Relaxed crystal structures

CsNb(AsO4)2 (C2/m), relaxed in r2SCAN+rVV10:
{"group": "C2/m", "cell": {"a": 8.645, "b": 5.481, "c": 8.766, "beta": 95.61}, "sites": [["Cs", "2a", 0, 0, 0], ["Nb", "2c", 0, 0, 0.5], ["As", "4i", 0.3714, 0, 0.6954], ["O", "4i", 0.2242, 0, 0.5504], ["O", "4i", 0.3199, 0, 0.8688], ["O", "8j", 0.0176, 0.2529, 0.3412]]}

YBiNb2O8 (C2), relaxed in r2SCAN+rVV10:
{"group": "I2", "cell": {"a": 5.375, "b": 11.09, "c": 5.099, "beta": 94.63}, "sites": [["Bi", "2a", 0, 0.634, 0], ["Y", "2b", 0, 0.3729, 0.5], ["Nb", "2a", 0, 0.105, 0], ["Nb", "2b", 0, 0.8965, 0.5], ["O", "4c", 0.2439, 0.0315, 0.7938], ["O", "4c", 0.7621, 0.9674, 0.7161], ["O", "4c", 0.15, 0.2123, 0.2456], ["O", "4c", 0.8365, 0.7938, 0.2562]]}

Bi2TaNbO8 (C2), relaxed in r2SCAN+rVV10:
{"group": "I2", "cell": {"a": 5.569, "b": 11.161, "c": 5.055, "beta": 96.23}, "sites": [["Bi", "2a", 0, 0.635, 0], ["Bi", "2b", 0, 0.3567, 0.5], ["Nb", "2a", 0, 0.091, 0], ["Ta", "2b", 0, 0.9011, 0.5], ["O", "4c", 0.2214, 0.0264, 0.7657], ["O", "4c", 0.7723, 0.9627, 0.7312], ["O", "4c", 0.151, 0.2035, 0.2419], ["O", "4c", 0.8492, 0.7862, 0.2589]]}

Bi2NbO4(AsO4) (I-4), relaxed in r2SCAN+rVV10:
{"group": "I-4", "cell": {"a": 5.211, "c": 11.425}, "sites": [["Bi", "2a", 0, 0, 0], ["Bi", "2c", 0, 0.5, 0.25], ["Nb", "2b", 0, 0, 0.5], ["As", "2d", 0, 0.5, 0.75], ["O", "8g", 0.1546, 0.2683, 0.4175], ["O", "8g", 0.1636, 0.7184, 0.8325]]}

YBiNb2O8 (P2), relaxed in r2SCAN+rVV10:
{"group": "P2", "cell": {"a": 5.343, "b": 5.503, "c": 5.16, "beta": 96.04}, "sites": [["Bi", "1a", 0, 0.773, 0], ["Y", "1c", 0.5, 0.2427, 0], ["Nb", "1b", 0, 0.3039, 0.5], ["Nb", "1d", 0.5, 0.6951, 0.5], ["O", "2e", 0.2426, 0.433, 0.2722], ["O", "2e", 0.2663, 0.5581, 0.7319], ["O", "2e", 0.8473, 0.0892, 0.2526], ["O", "2e", 0.6436, 0.9194, 0.7444]]}

Bi2NbSbO8 (C2), relaxed in r2SCAN+rVV10:
{"group": "I2", "cell": {"a": 5.663, "b": 11.123, "c": 5.045, "beta": 96.86}, "sites": [["Bi", "2a", 0, 0.638, 0], ["Bi", "2b", 0, 0.3518, 0.5], ["Nb", "2a", 0, 0.0876, 0], ["Sb", "2b", 0, 0.9016, 0.5], ["O", "4c", 0.2122, 0.0234, 0.7567], ["O", "4c", 0.776, 0.9543, 0.7428], ["O", "4c", 0.152, 0.1992, 0.2436], ["O", "4c", 0.8443, 0.7798, 0.2606]]}
